Relaxed surfaces of MgGeAs2 (Pna21)

Miller indices refer to the conventional cell with roughly a = 7.1 Å, b = 8.3 Å, c = 6.7 Å. A slab's termination, or an adsorbate's site, needn't be the most stable one. Unless it was free, the lattice is the bulk crystal's, which may come from another functional.

A (010) slab (16 As, 8 Ge and 8 Mg atoms), relaxed in r2SCAN:
32
Lattice="6.7336 0 0 0 7.0175 0 0 0 29.1673" pbc="T T F"
As 6.126 6.451 6.835
As 2.395 3.885 7.291
Mg 3.693 6.139 7.633
Ge 0.151 4.525 7.818
Mg 6.725 0.554 9.171
As 5.782 2.985 9.266
As 2.615 0.688 9.442
Ge 3.318 3.042 9.374
As 2.573 4.194 11.388
Ge 3.361 6.506 11.436
Mg 6.677 4.084 11.506
As 5.813 6.556 11.464
As 2.435 0.43 13.456
Ge 6.726 0.449 13.519
Mg 3.341 2.859 13.518
As 5.955 2.763 13.665
As 5.955 6.272 15.503
Ge 6.726 3.958 15.649
Mg 3.341 6.368 15.649
As 2.435 3.939 15.711
Mg 6.677 0.575 17.662
Ge 3.361 2.997 17.731
As 5.813 3.048 17.703
As 2.573 0.685 17.779
As 2.615 4.197 19.725
Ge 3.318 6.551 19.793
As 5.782 6.493 19.901
Mg 6.725 4.063 19.997
Ge 0.151 1.016 21.35
Mg 3.693 2.63 21.535
As 2.395 0.376 21.876
As 6.126 2.942 22.333

A (010) slab (16 As, 8 Ge and 8 Mg atoms), relaxed in r2SCAN:
32
Lattice="6.7336 0 0 0 7.0175 0 0 0 29.1447" pbc="T T F"
As 2.472 0.225 6.911
As 6.119 2.894 7.223
Mg 3.538 2.462 7.588
Ge 0.412 0.77 7.747
As 5.921 6.331 9.193
Ge 6.724 4.006 9.306
Mg 3.253 6.419 9.27
As 2.452 3.958 9.426
As 5.797 3.073 11.35
Mg 6.675 0.631 11.412
As 2.58 0.678 11.504
Ge 3.347 3.004 11.461
As 2.583 4.192 13.443
Mg 6.698 4.144 13.549
Ge 3.337 6.509 13.499
As 5.783 6.575 13.618
As 2.416 0.442 15.526
Ge 6.704 0.509 15.646
Mg 3.332 2.874 15.595
As 5.95 2.825 15.701
As 5.947 6.34 17.64
Ge 6.714 4.013 17.683
Mg 3.309 6.387 17.733
As 2.43 3.944 17.795
As 5.818 3.06 19.719
Ge 3.357 3.011 19.839
Mg 6.62 0.599 19.875
As 2.555 0.687 19.951
Ge 3.779 6.248 21.398
Mg 0.171 4.555 21.557
As 2.752 4.123 21.922
As 5.839 6.792 22.234

A (100) slab (16 As, 8 Ge and 8 Mg atoms), relaxed in r2SCAN:
32
Lattice="6.7336 0 0 0 8.3783 0 0 0 26.2076" pbc="T T F"
As 6.256 3.033 6.851
As 5.83 7.43 7.444
Mg 3.835 3.197 7.598
Ge 3.593 7.442 8.022
As 2.381 1.066 8.132
Ge 6.623 1.204 8.319
Mg 6.645 5.074 8.423
As 2.564 5.338 8.547
Mg 3.316 1.01 10.664
As 5.948 1.112 10.683
As 5.782 5.119 10.906
Ge 3.337 5.194 10.887
As 2.395 3.172 11.809
Ge 6.673 3.096 11.88
As 2.572 7.216 11.999
Mg 6.685 7.322 11.966
As 5.939 3.027 14.208
Mg 3.318 3.133 14.242
Ge 3.307 7.285 14.328
As 5.762 7.361 14.398
As 2.415 0.93 15.302
Ge 6.704 1.005 15.321
Mg 6.682 5.199 15.543
As 2.581 5.301 15.524
As 5.931 1.149 17.661
Mg 3.278 0.884 17.785
Ge 3.256 5.393 17.888
As 5.748 5.255 18.076
Ge 0.227 3.253 18.186
Mg 0.468 7.387 18.61
As 2.463 3.241 18.764
As 2.889 7.222 19.357

A (120) slab (24 As, 12 Ge and 12 Mg atoms), relaxed in r2SCAN:
48
Lattice="6.7336 0 0 0 16.3456 0 0 0 23.0089" pbc="T T F"
As 2.482 14.07 6.833
As 2.759 2.102 6.983
As 2.466 9.845 7.223
As 2.818 5.963 7.292
Mg 0.365 1.798 7.774
Mg 0.29 5.92 7.812
Ge 0.469 14.038 7.842
Ge 0.258 10.037 7.961
Mg 3.219 16.198 8.232
As 5.733 8.096 8.382
Mg 3.2 12.096 8.395
As 5.885 12.091 8.366
Ge 3.255 3.864 8.512
Ge 3.242 7.976 8.603
As 5.908 15.936 8.596
As 5.755 3.846 8.675
As 2.41 3.808 10.815
As 2.419 15.939 10.786
Ge 6.708 3.71 10.898
Mg 6.64 7.919 10.912
As 2.535 8.092 10.93
Ge 6.703 16.02 10.934
As 2.552 12.08 10.964
Mg 6.645 12.09 10.993
Mg 3.279 1.692 12.016
As 5.919 1.703 12.045
As 5.902 5.69 12.078
Mg 3.274 5.863 12.097
Ge 3.342 10.072 12.11
Ge 3.336 14.107 12.075
As 5.777 9.974 12.194
As 5.786 14.189 12.223
As 2.388 9.936 14.334
Ge 6.609 5.806 14.406
As 2.541 14.192 14.413
Ge 6.621 9.918 14.497
As 2.518 1.691 14.643
Mg 6.567 1.686 14.614
As 2.366 5.686 14.627
Mg 6.586 13.93 14.777
Ge 3.625 3.745 15.048
Mg 3.657 7.862 15.197
Mg 3.731 11.984 15.235
Ge 3.835 16.089 15.167
As 6.185 7.819 15.717
As 5.833 3.937 15.786
As 6.126 11.68 16.026
As 5.849 16.058 16.176

A (110) slab (16 As, 8 Ge and 8 Mg atoms), relaxed in r2SCAN with the first 12 atoms held:
32
Lattice="6.7336 0 0 0 10.929 0 0 0 24.1446" pbc="T T F"
As 5.838 5.741 10.349
Ge 3.391 5.617 10.351
As 2.471 0.831 11.012
Ge 0.025 0.807 11.133
As 5.998 9.449 11.496
Mg 3.377 9.38 11.605
As 2.632 4.858 12.54
Mg 0.011 4.739 12.588
Mg 3.377 2.356 12.912
As 5.998 2.237 12.96
Mg 0.011 8.644 13.895
As 2.632 8.575 14.004
As 2.757 0.515 6.934
As 6.146 8.36 7.426
Mg 0.38 10.747 7.627
Mg 3.755 9.236 7.88
As 2.788 4.129 8.505
Ge 3.293 1.758 8.888
Mg 0.235 3.941 8.882
As 5.796 1.643 9.07
Ge 0.006 7.933 9.666
As 2.482 7.785 9.771
Ge 3.371 6.245 14.386
As 5.826 6.312 14.573
Ge 6.716 1.396 15.122
Ge 3.709 10.278 15.195
As 2.471 1.349 15.252
As 5.932 10.158 15.932
Ge 0.254 4.878 16.001
Mg 3.7 3.244 16.473
As 2.471 5.529 16.533
As 6.214 2.888 17.03
